Relaxed structures from a DFT study of As on Al's site in Al2O3 (R-3c)

They can include metastable forms and reference structures, such as a clean host or a free molecule. Learned potentials proposed many of the starting structures, and made any amorphous part.

A periodic cell (Al75AsO114, charge +2), relaxed in HSE06:
190
Lattice="4.7529 10.9763 -4.3267 7.1293 -9.6043 -4.3267 -11.8822 -1.372 -4.3267" pbc="T T T"
O -0.725 -1.482 -11.908
O 1.649 0.113 -11.904
O -0.921 1.37 -11.899
Al -0.002 -0.002 -11.06
Al -0.002 -2.744 -10.577
Al -2.381 1.371 -10.572
Al 2.376 1.372 -10.579
O -1.637 -5.363 -9.729
O -3.828 -4.125 -9.743
O 0.924 -4.111 -9.735
O -1.651 -2.852 -9.738
O 3.108 -2.854 -9.732
O -4.036 -1.263 -9.73
O 0.726 -1.258 -9.738
O 5.479 -1.263 -9.732
O -1.458 0.002 -9.732
O 3.295 0.002 -9.731
O -4.034 1.258 -9.733
O 0.729 1.261 -9.731
O 5.479 1.258 -9.738
O -1.65 2.851 -9.732
O 3.103 2.854 -9.731
O -3.832 4.113 -9.733
O 0.923 4.116 -9.738
O -1.647 5.371 -9.735
Al -4.751 -5.492 -8.898
Al 0.01 -5.477 -8.882
Al -2.381 -1.373 -8.899
Al 2.374 -1.376 -8.911
Al 7.132 -1.375 -8.899
Al -4.753 2.747 -8.892
Al -0.004 2.748 -8.911
Al 4.757 2.745 -8.911
Al -2.372 6.846 -8.882
Al -4.757 -8.236 -8.398
Al -2.378 -4.112 -8.41
Al 2.378 -4.118 -8.413
Al -4.744 0.014 -8.411
Al -0.016 -0.006 -8.424
Al 4.765 -0.01 -8.424
Al 9.502 -0.003 -8.41
Al -2.38 4.115 -8.413
Al 2.379 4.132 -8.424
Al -4.749 8.231 -8.398
O -0.923 -9.604 -7.578
O -3.104 -8.345 -7.578
O -5.479 -6.749 -7.578
O -0.731 -6.748 -7.572
O -3.299 -5.492 -7.581
O 1.454 -5.486 -7.569
O -5.481 -4.225 -7.574
O -0.732 -4.227 -7.567
O 4.027 -4.227 -7.57
O -3.111 -2.63 -7.575
O 1.643 -2.631 -7.571
O 6.4 -2.635 -7.572
O -5.701 -1.35 -7.562
O -0.926 -1.372 -7.571
O 8.585 -1.379 -7.575
O -3.106 -0.11 -7.572
O 1.641 -0.116 -7.569
O 6.403 -0.115 -7.571
O -5.495 1.484 -7.571
O 4.032 1.48 -7.569
O 8.779 1.481 -7.568
O -3.298 2.741 -7.57
O 6.209 2.739 -7.571
O 1.454 2.753 -7.569
O -5.481 4.003 -7.569
O -0.724 4.008 -7.571
O 8.776 4.003 -7.569
O -7.861 5.598 -7.574
O -3.103 5.599 -7.569
O 1.65 5.603 -7.571
O -5.676 6.862 -7.578
O -0.92 6.863 -7.567
O -3.103 8.122 -7.572
O 3.822 -1.355 -7.547
O -0.709 1.483 -7.547
O 4.014 3.988 -7.547
Al 2.376 1.372 -6.864
Al -7.128 -6.862 -6.73
Al -2.378 -6.858 -6.734
Al 2.374 -6.861 -6.73
Al -4.749 -2.751 -6.728
Al -0.014 -2.748 -6.734
Al 4.755 -2.747 -6.732
Al 9.509 -2.736 -6.728
Al -7.119 1.415 -6.703
Al -2.381 1.372 -6.732
Al 7.139 1.362 -6.734
Al -4.753 5.49 -6.73
Al 0.003 5.502 -6.734
Al 4.754 5.492 -6.732
Al -2.375 9.604 -6.734
Al 2.376 -9.605 -6.251
Al -4.753 -5.487 -6.251
Al -2.388 -1.377 -6.259
Al 2.355 -1.41 -6.272
Al 7.138 -1.379 -6.259
Al 4.796 2.745 -6.272
Al -0.023 2.781 -6.272
Al 2.377 6.872 -6.259
Al 0.001 -5.485 -6.246
Al 4.742 -5.485 -6.246
Al -7.111 -1.411 -6.204
Al -9.482 2.781 -6.203
Al -4.746 2.751 -6.246
Al -2.375 6.858 -6.246
Al 7.131 6.85 -6.246
O 3.098 -8.12 -5.408
O 0.917 -6.857 -5.405
O 5.671 -6.865 -5.407
O -1.647 -5.6 -5.405
O 3.101 -5.599 -5.406
O 7.866 -5.618 -5.433
O -8.774 -4.004 -5.407
O -4.022 -4.004 -5.411
O 0.729 -3.996 -5.406
O 5.48 -4.008 -5.408
O -6.203 -2.761 -5.402
O -1.453 -2.734 -5.404
O 3.297 -2.734 -5.402
O -8.773 -1.477 -5.424
O -4.036 -1.483 -5.416
O 0.73 -1.471 -5.403
O 5.488 -1.494 -5.412
O -6.423 0.112 -5.433
O -1.662 0.11 -5.413
O 3.105 0.153 -5.381
O -8.594 1.374 -5.424
O -3.835 1.374 -5.408
O 0.955 1.35 -5.381
O 5.66 1.368 -5.403
O -6.405 2.637 -5.407
O -1.641 2.627 -5.402
O 3.067 2.613 -5.381
O -4.024 4.229 -5.406
O 0.737 4.218 -5.403
O 5.471 4.223 -5.402
O -1.45 5.482 -5.406
O 3.302 5.5 -5.412
O 0.734 6.741 -5.404
O 5.483 6.75 -5.408
O 3.109 8.352 -5.416
O 0.919 9.601 -5.411
Al 4.737 -8.229 -4.556
Al -2.376 -4.112 -4.572
Al 2.378 -4.118 -4.565
Al -9.506 0 -4.561
Al -4.758 0 -4.571
Al -0.068 -0.041 -4.568
Al 4.821 -0.038 -4.568
Al -2.38 4.115 -4.565
Al 2.374 4.195 -4.568
Al 4.755 8.236 -4.571
As 2.376 1.372 -4.152
Al 2.376 -6.857 -4.086
Al 0.007 -2.759 -4.085
Al 4.756 -2.76 -4.084
Al -4.75 -2.745 -4.084
Al -7.132 1.377 -4.071
Al -2.393 1.377 -4.084
Al -0.018 5.489 -4.085
Al 4.764 5.499 -4.084
O -5.484 -1.258 -3.254
O 1.528 0.042 -3.301
O -5.483 1.259 -3.251
O 3.952 1.303 -3.301
O 1.648 2.771 -3.301
O 1.646 -5.375 -3.243
O -0.919 -4.116 -3.246
O 3.83 -4.115 -3.242
O -3.1 -2.851 -3.249
O 1.655 -2.844 -3.244
O -0.696 -1.248 -3.235
O 4.034 -1.241 -3.249
O -3.295 -0.002 -3.247
O -0.717 1.243 -3.25
O -3.104 2.857 -3.242
O -0.915 4.104 -3.244
O 3.81 4.115 -3.25
O 1.643 5.342 -3.235
Al -2.386 -1.373 -2.401
Al 2.408 -1.403 -2.376
Al -0.044 2.732 -2.376
Al -0.044 0.003 -1.877
O 0.931 -1.354 -1.106
O -1.667 -0.108 -1.076
O 0.73 1.475 -1.098

A periodic cell (Al75AsO114), relaxed in HSE06:
190
Lattice="4.7529 10.9763 -4.3267 7.1293 -9.6043 -4.3267 -11.8822 -1.372 -4.3267" pbc="T T T"
O -0.727 -1.48 -11.924
O 1.645 0.11 -11.924
O -0.918 1.37 -11.924
Al 0 0 -11.068
Al 0.01 -2.747 -10.569
Al -2.384 1.365 -10.569
Al 2.374 1.382 -10.569
O -1.644 -5.368 -9.734
O -3.828 -4.1 -9.734
O 0.922 -4.121 -9.725
O 3.106 -2.86 -9.729
O -1.644 -2.85 -9.741
O -4.03 -1.26 -9.729
O 0.728 -1.258 -9.742
O 5.464 -1.265 -9.734
O -1.454 -0.002 -9.741
O 3.29 0.002 -9.741
O -4.03 1.262 -9.725
O 0.725 1.26 -9.742
O 5.471 1.26 -9.734
O -1.646 2.848 -9.741
O 3.107 2.859 -9.725
O -3.827 4.108 -9.734
O 0.923 4.12 -9.729
O -1.637 5.365 -9.734
Al -4.753 -5.462 -8.894
Al 0.002 -5.486 -8.889
Al -2.378 -1.371 -8.896
Al 2.376 -1.374 -8.896
Al 7.106 -1.385 -8.894
Al -4.753 2.741 -8.889
Al 0.001 2.745 -8.896
Al 4.75 2.745 -8.889
Al -2.354 6.847 -8.894
Al -4.733 -8.2 -8.402
Al -2.373 -4.112 -8.412
Al 2.376 -4.116 -8.408
Al -4.753 0.001 -8.408
Al 0 0 -8.42
Al 4.748 0.002 -8.412
Al 9.468 0.002 -8.402
Al -2.375 4.111 -8.412
Al 2.377 4.116 -8.408
Al -4.736 8.199 -8.402
O -0.914 -9.6 -7.57
O -5.479 -6.741 -7.57
O -0.723 -6.742 -7.567
O -3.293 -5.479 -7.566
O 1.457 -5.486 -7.566
O -5.479 -4.225 -7.574
O -0.726 -4.226 -7.573
O 4.023 -4.226 -7.57
O -3.103 -2.63 -7.575
O 1.648 -2.632 -7.575
O 6.398 -2.632 -7.574
O -5.672 -1.371 -7.57
O -0.921 -1.371 -7.578
O 3.829 -1.372 -7.575
O 8.577 -1.374 -7.57
O -3.103 -0.111 -7.575
O 1.647 -0.112 -7.578
O 6.392 -0.112 -7.566
O -5.48 1.481 -7.566
O -0.727 1.483 -7.578
O 4.022 1.485 -7.573
O -3.297 2.741 -7.573
O 1.455 2.743 -7.575
O 6.201 2.745 -7.567
O -5.478 3.997 -7.567
O -0.726 4.002 -7.575
O 4.023 4.005 -7.566
O 8.771 4.009 -7.57
O -7.857 5.591 -7.57
O -3.099 5.592 -7.566
O 1.648 5.597 -7.57
O -0.92 6.857 -7.574
O -3.099 8.115 -7.57
O -3.09 -8.327 -7.539
O 8.756 1.488 -7.539
O -5.667 6.839 -7.539
Al -7.126 -6.86 -6.727
Al 2.374 -6.857 -6.725
Al -2.369 -6.849 -6.719
Al -4.75 -2.743 -6.732
Al -0.001 -2.742 -6.738
Al 4.75 -2.742 -6.732
Al 9.504 -2.741 -6.727
Al -7.125 1.373 -6.725
Al -2.374 1.372 -6.738
Al 2.375 1.37 -6.738
Al 7.116 1.373 -6.719
Al -4.747 5.476 -6.719
Al -0.001 5.485 -6.732
Al 4.751 5.484 -6.725
Al -2.378 9.601 -6.727
Al -4.747 -5.489 -6.25
Al 4.75 -5.485 -6.251
Al -7.125 -1.371 -6.251
Al -2.376 -1.373 -6.253
Al 2.377 -1.371 -6.253
Al 7.127 -1.366 -6.25
Al -0.001 2.744 -6.253
Al -2.381 6.855 -6.25
Al 2.375 6.856 -6.251
Al 2.365 -9.603 -6.244
Al 0 -5.485 -6.248
Al -4.75 2.742 -6.248
Al 4.75 2.743 -6.248
Al -9.499 2.754 -6.244
Al 7.134 6.849 -6.244
O 3.076 -8.108 -5.401
O 0.911 -6.854 -5.402
O 5.68 -6.861 -5.415
O -1.648 -5.598 -5.406
O 3.103 -5.598 -5.407
O 7.855 -5.532 -5.419
O -8.719 -4.037 -5.419
O -4.027 -4.005 -5.411
O 0.73 -4.006 -5.41
O 5.477 -4 -5.409
O -1.459 -2.757 -5.425
O -6.203 -2.744 -5.409
O 3.296 -2.742 -5.41
O -8.782 -1.488 -5.415
O -4.023 -1.484 -5.41
O 0.724 -1.488 -5.421
O 5.482 -1.485 -5.411
O -6.4 0.112 -5.407
O -1.651 0.118 -5.421
O 3.117 0.115 -5.424
O -8.56 1.39 -5.401
O -3.835 1.371 -5.41
O 0.927 1.371 -5.421
O 5.672 1.372 -5.406
O -6.392 2.638 -5.402
O -1.658 2.642 -5.424
O 3.104 2.635 -5.41
O -4.025 4.226 -5.406
O 0.726 4.226 -5.41
O 5.48 4.216 -5.402
O -1.455 5.49 -5.411
O 3.296 5.487 -5.407
O 0.725 6.744 -5.409
O 5.484 6.717 -5.401
O 3.102 8.349 -5.415
O 0.863 9.569 -5.419
Al -2.381 -4.118 -4.57
Al 2.38 -4.116 -4.566
Al -4.755 -0.003 -4.566
Al 0 0 -4.587
Al 4.756 -0.003 -4.57
Al -2.376 4.121 -4.57
Al 2.375 4.12 -4.566
Al 4.714 -8.199 -4.545
Al -9.458 0.017 -4.545
Al 4.744 8.182 -4.545
Al 2.359 -6.856 -4.084
Al 0 -2.762 -4.103
Al -4.76 -2.744 -4.091
Al 4.756 -2.75 -4.091
Al -7.117 1.385 -4.084
Al -2.392 1.381 -4.103
Al 2.392 1.381 -4.103
Al 0.003 5.494 -4.091
Al 4.758 5.471 -4.084
O 3.836 -4.124 -3.251
O -3.118 -2.869 -3.25
O 1.653 -2.869 -3.254
O -5.49 -1.26 -3.251
O -0.792 -1.29 -3.311
O 4.043 -1.266 -3.25
O -3.312 0.003 -3.254
O 1.513 -0.04 -3.311
O -0.722 1.331 -3.311
O 1.658 2.867 -3.254
O -0.925 4.135 -3.25
O 1.653 5.384 -3.251
O 1.647 -5.38 -3.24
O -0.922 -4.121 -3.245
O -5.482 1.264 -3.24
O 4.03 1.262 -3.245
O -3.108 2.859 -3.245
O 3.835 4.116 -3.24
Al -2.428 -1.388 -2.41
Al 2.416 -1.409 -2.41
Al 0.012 2.797 -2.41
As 0 0 -1.834
O 1.036 -1.562 -1.053
O -1.871 -0.117 -1.053
O 0.834 1.678 -1.053

A periodic cell (Al75AsO114, charge -1, net moment 1 μB), relaxed in HSE06:
190
Lattice="4.7529 10.9763 -4.3267 7.1293 -9.6043 -4.3267 -11.8822 -1.372 -4.3267" pbc="T T T"
O -0.745 -1.501 -11.915
O 1.672 0.104 -11.915
O -0.927 1.396 -11.915
Al 0 0 -11.095
Al 0.009 -2.747 -10.565
Al -2.383 1.365 -10.565
Al 2.374 1.381 -10.565
O -1.648 -5.371 -9.734
O -3.829 -4.094 -9.733
O 0.92 -4.122 -9.725
O -1.644 -2.854 -9.74
O 3.105 -2.86 -9.731
O -4.029 -1.259 -9.731
O 0.73 -1.257 -9.748
O 5.46 -1.269 -9.733
O -1.453 -0.004 -9.748
O 3.294 0.002 -9.74
O -4.03 1.264 -9.725
O 0.724 1.26 -9.748
O 5.476 1.258 -9.734
O -1.649 2.851 -9.74
O 3.11 2.857 -9.725
O -3.827 4.113 -9.734
O 0.924 4.119 -9.731
O -1.631 5.363 -9.733
Al -4.757 -5.45 -8.897
Al -0.001 -5.486 -8.891
Al -2.377 -1.371 -8.892
Al 2.376 -1.374 -8.892
Al 7.098 -1.394 -8.897
Al -4.75 2.743 -8.891
Al 0.002 2.744 -8.892
Al 4.751 2.742 -8.891
Al -2.342 6.844 -8.897
Al -4.724 -8.171 -8.415
Al -2.371 -4.11 -8.409
Al 2.375 -4.116 -8.407
Al -4.751 0.001 -8.407
Al 0 0 -8.426
Al 4.745 0.001 -8.409
Al 9.438 -0.006 -8.415
Al -2.373 4.108 -8.409
Al 2.377 4.114 -8.407
Al -4.714 8.176 -8.415
O -0.903 -9.593 -7.567
O -5.48 -6.732 -7.567
O -0.722 -6.742 -7.568
O -3.292 -5.475 -7.561
O 1.457 -5.488 -7.568
O -5.478 -4.22 -7.573
O -0.722 -4.227 -7.58
O 4.021 -4.224 -7.571
O -3.105 -2.628 -7.58
O 1.646 -2.633 -7.578
O 6.394 -2.634 -7.573
O -5.668 -1.371 -7.571
O -0.922 -1.371 -7.588
O 3.828 -1.375 -7.58
O 8.571 -1.38 -7.567
O -3.103 -0.109 -7.578
O 1.648 -0.113 -7.588
O 6.387 -0.113 -7.561
O -5.481 1.482 -7.568
O -0.726 1.484 -7.588
O 4.022 1.488 -7.58
O -3.3 2.738 -7.579
O 1.457 2.742 -7.578
O 6.199 2.745 -7.568
O -5.477 3.996 -7.568
O -0.723 4.002 -7.58
O 4.024 4.005 -7.568
O 8.76 4.014 -7.567
O -7.856 5.579 -7.567
O -3.096 5.588 -7.561
O 1.647 5.594 -7.571
O -0.916 6.854 -7.573
O -3.09 8.112 -7.567
O -3.084 -8.323 -7.533
O 8.75 1.491 -7.533
O -5.666 6.832 -7.533
Al -7.128 -6.858 -6.725
Al 2.375 -6.858 -6.728
Al -2.366 -6.847 -6.716
Al -4.744 -2.738 -6.73
Al -0.001 -2.734 -6.73
Al 4.743 -2.74 -6.73
Al 9.503 -2.744 -6.725
Al -7.126 1.372 -6.728
Al -2.367 1.367 -6.73
Al 2.368 1.366 -6.73
Al 7.113 1.374 -6.716
Al -4.746 5.473 -6.716
Al 0.001 5.477 -6.73
Al 4.751 5.485 -6.728
Al -2.375 9.601 -6.725
Al -4.744 -5.488 -6.251
Al 0 -5.482 -6.251
Al 4.758 -5.489 -6.255
Al -7.132 -1.376 -6.255
Al 7.125 -1.365 -6.251
Al -4.747 2.741 -6.251
Al 4.747 2.741 -6.251
Al -2.381 6.853 -6.251
Al 2.374 6.864 -6.255
Al 2.378 -9.616 -6.247
Al -2.359 -1.362 -6.239
Al 2.359 -1.362 -6.239
Al -9.516 2.748 -6.246
Al 0 2.724 -6.239
Al 7.139 6.867 -6.246
O -1.469 -2.782 -5.457
O 3.144 0.119 -5.457
O -1.675 2.663 -5.457
O 3.062 -8.102 -5.399
O 0.907 -6.853 -5.404
O 5.679 -6.866 -5.409
O -1.648 -5.603 -5.407
O 3.104 -5.596 -5.408
O 7.848 -5.51 -5.415
O -8.696 -4.042 -5.415
O -4.028 -4.006 -5.41
O 0.73 -4.014 -5.413
O 5.473 -3.997 -5.408
O -6.198 -2.742 -5.408
O 3.296 -2.739 -5.411
O -8.785 -1.485 -5.409
O -4.019 -1.485 -5.411
O 0.718 -1.494 -5.421
O 5.484 -1.485 -5.41
O -6.398 0.11 -5.408
O -1.652 0.125 -5.421
O -8.547 1.399 -5.399
O -3.841 1.374 -5.413
O 0.935 1.368 -5.421
O 5.676 1.374 -5.407
O -6.387 2.641 -5.404
O 3.111 2.639 -5.413
O -4.028 4.229 -5.407
O 0.724 4.223 -5.411
O 5.481 4.211 -5.404
O -1.456 5.491 -5.41
O 3.294 5.486 -5.408
O 0.725 6.738 -5.408
O 5.486 6.703 -5.399
O 3.106 8.35 -5.409
O 0.848 9.551 -5.415
Al -2.378 -4.118 -4.572
Al 2.376 -4.113 -4.568
Al -4.75 -0.002 -4.568
Al 4.755 -0.001 -4.572
Al -2.377 4.118 -4.572
Al 2.374 4.114 -4.568
Al 4.69 -8.184 -4.538
Al -9.432 0.03 -4.538
Al 4.742 8.153 -4.538
Al 0 0 -4.402
Al 2.349 -6.85 -4.086
Al -4.754 -2.743 -4.088
Al -0.007 -2.75 -4.108
Al 4.752 -2.746 -4.088
Al -7.106 1.39 -4.086
Al -2.378 1.381 -4.108
Al 2.385 1.369 -4.107
Al 0.002 5.488 -4.088
Al 4.757 5.459 -4.086
O -0.816 -1.342 -3.36
O 1.57 -0.036 -3.36
O -0.754 1.377 -3.36
O -0.924 -4.131 -3.25
O 3.84 -4.125 -3.252
O 1.66 -2.881 -3.262
O -5.493 -1.263 -3.252
O -3.325 0.002 -3.262
O 4.039 1.265 -3.25
O -3.115 2.865 -3.25
O 1.665 2.878 -3.262
O 1.653 5.388 -3.252
O 1.646 -5.381 -3.24
O -3.118 -2.871 -3.249
O 4.046 -1.265 -3.249
O -5.483 1.265 -3.24
O -0.928 4.136 -3.249
O 3.837 4.116 -3.24
Al -2.368 -1.368 -2.455
Al 2.369 -1.367 -2.455
Al -0.001 2.735 -2.455
As 0 0 -1.301
O 1.073 -1.64 -1.067
O -1.957 -0.109 -1.067
O 0.884 1.749 -1.067

A periodic cell (Al75AsO114, charge +2), relaxed in DD-r2SCAN (32.2% exact exchange):
190
Lattice="4.7188 10.8976 -4.2966 7.0782 -9.5354 -4.2966 -11.797 -1.3622 -4.2966" pbc="T T T"
O -0.72 -1.471 -11.824
O 1.637 0.111 -11.821
O -0.914 1.36 -11.816
Al -0.002 -0.002 -10.982
Al -0.002 -2.724 -10.504
Al -2.363 1.361 -10.499
Al 2.359 1.362 -10.505
O -1.625 -5.326 -9.661
O -3.801 -4.096 -9.675
O 0.917 -4.082 -9.667
O -1.639 -2.832 -9.669
O 3.086 -2.833 -9.663
O -4.007 -1.255 -9.662
O 5.44 -1.255 -9.663
O 0.721 -1.25 -9.669
O -1.448 0.002 -9.663
O 3.271 0.002 -9.662
O -4.005 1.249 -9.665
O 5.44 1.249 -9.669
O 0.725 1.252 -9.662
O -1.638 2.83 -9.663
O 3.081 2.832 -9.662
O -3.806 4.084 -9.665
O 0.916 4.086 -9.669
O -1.635 5.333 -9.667
Al -4.717 -5.453 -8.835
Al 0.009 -5.438 -8.82
Al -2.364 -1.363 -8.836
Al 2.357 -1.367 -8.847
Al 7.081 -1.366 -8.836
Al -4.719 2.727 -8.829
Al -0.004 2.728 -8.847
Al 4.723 2.725 -8.847
Al -2.355 6.797 -8.82
Al -2.361 -4.083 -8.352
Al 2.361 -4.088 -8.355
Al -4.711 0.014 -8.353
Al -0.015 -0.006 -8.365
Al 4.731 -0.01 -8.365
Al 9.434 -0.003 -8.352
Al -2.362 4.085 -8.355
Al 2.361 4.102 -8.365
Al -4.723 -8.177 -8.34
Al -4.714 8.172 -8.34
O -0.916 -9.536 -7.524
O -3.082 -8.285 -7.524
O -5.44 -6.701 -7.525
O -0.726 -6.7 -7.519
O -3.274 -5.453 -7.528
O 1.445 -5.447 -7.516
O -5.442 -4.194 -7.521
O -0.727 -4.197 -7.514
O 3.998 -4.196 -7.517
O -3.089 -2.612 -7.522
O 1.631 -2.612 -7.518
O 6.354 -2.617 -7.519
O -0.918 -1.362 -7.517
O 8.524 -1.369 -7.522
O -5.66 -1.341 -7.509
O 3.796 -1.345 -7.494
O -3.084 -0.109 -7.519
O 1.629 -0.115 -7.515
O 6.356 -0.114 -7.517
O -5.456 1.472 -7.518
O -0.704 1.471 -7.494
O 4.003 1.468 -7.515
O 8.715 1.469 -7.514
O -3.274 2.721 -7.517
O 1.445 2.733 -7.515
O 6.165 2.719 -7.518
O -5.442 3.974 -7.515
O -0.719 3.979 -7.518
O 3.985 3.96 -7.494
O 8.713 3.975 -7.516
O -7.805 5.557 -7.521
O -3.081 5.558 -7.516
O 1.638 5.562 -7.517
O -5.634 6.813 -7.525
O -0.912 6.813 -7.514
O -3.081 8.064 -7.519
Al 2.359 1.362 -6.813
Al -7.077 -6.813 -6.681
Al -2.361 -6.809 -6.685
Al 2.357 -6.812 -6.681
Al -4.715 -2.731 -6.68
Al -0.013 -2.728 -6.686
Al 4.721 -2.728 -6.684
Al 9.44 -2.717 -6.68
Al -7.069 1.403 -6.656
Al -2.364 1.361 -6.684
Al 7.087 1.353 -6.686
Al -4.719 5.451 -6.681
Al 0.003 5.462 -6.686
Al 4.72 5.452 -6.684
Al -2.358 9.535 -6.685
Al 2.359 -9.537 -6.207
Al -4.719 -5.448 -6.207
Al 0.001 -5.446 -6.203
Al 4.709 -5.447 -6.203
Al -7.06 -1.401 -6.162
Al -2.371 -1.367 -6.216
Al 2.339 -1.399 -6.227
Al 7.087 -1.37 -6.216
Al -4.713 2.731 -6.203
Al 4.76 2.725 -6.227
Al -9.414 2.76 -6.162
Al -0.022 2.76 -6.227
Al -2.358 6.808 -6.203
Al 2.36 6.823 -6.216
Al 7.08 6.802 -6.203
O 3.076 -8.062 -5.37
O 0.91 -6.808 -5.367
O 5.63 -6.816 -5.369
O -1.634 -5.559 -5.367
O 3.079 -5.558 -5.368
O 7.811 -5.578 -5.395
O -8.71 -3.976 -5.369
O -3.993 -3.976 -5.373
O 0.724 -3.968 -5.368
O 5.441 -3.98 -5.37
O -6.16 -2.742 -5.365
O -1.443 -2.714 -5.365
O 3.273 -2.714 -5.364
O -8.71 -1.466 -5.386
O -4.006 -1.472 -5.378
O 0.726 -1.458 -5.365
O 5.449 -1.483 -5.374
O -6.377 0.11 -5.395
O -1.65 0.108 -5.374
O -8.533 1.364 -5.386
O -3.809 1.363 -5.37
O 5.618 1.358 -5.365
O -6.359 2.618 -5.369
O -1.628 2.608 -5.364
O -3.994 4.198 -5.368
O 0.733 4.186 -5.365
O 5.432 4.192 -5.364
O -1.44 5.443 -5.368
O 3.277 5.46 -5.374
O 0.73 6.693 -5.365
O 5.444 6.702 -5.37
O 3.087 8.291 -5.378
O 0.911 9.532 -5.373
O 3.079 0.152 -5.339
O 0.951 1.343 -5.339
O 3.046 2.591 -5.339
Al 4.704 -8.17 -4.523
Al -2.359 -4.083 -4.539
Al 2.361 -4.088 -4.532
Al -9.438 0 -4.528
Al -4.724 0 -4.538
Al -0.067 -0.04 -4.536
Al 4.786 -0.038 -4.536
Al -2.362 4.085 -4.532
Al 2.358 4.164 -4.536
Al 4.721 8.177 -4.538
Al 2.359 -6.808 -4.058
Al -4.716 -2.726 -4.056
Al 0.007 -2.739 -4.056
Al 4.722 -2.74 -4.056
Al -2.375 1.367 -4.056
As 2.359 1.362 -4.123
Al -0.017 5.449 -4.056
Al 4.73 5.46 -4.056
Al -7.08 1.367 -4.043
O 1.521 0.046 -3.278
O 3.917 1.294 -3.278
O 1.638 2.745 -3.278
O 1.634 -5.337 -3.22
O -0.912 -4.086 -3.223
O 3.803 -4.086 -3.219
O -3.077 -2.831 -3.225
O 1.643 -2.822 -3.221
O -5.445 -1.25 -3.231
O -0.691 -1.239 -3.212
O 4.004 -1.233 -3.227
O -3.271 -0.002 -3.224
O -5.443 1.25 -3.228
O -0.711 1.235 -3.227
O -3.081 2.835 -3.219
O -0.907 4.074 -3.221
O 3.783 4.084 -3.227
O 1.631 5.304 -3.212
Al -2.368 -1.363 -2.384
Al 2.39 -1.392 -2.359
Al -0.041 2.712 -2.359
Al -0.043 0.003 -1.865
O 0.924 -1.344 -1.098
O -1.654 -0.107 -1.068
O 0.725 1.464 -1.089
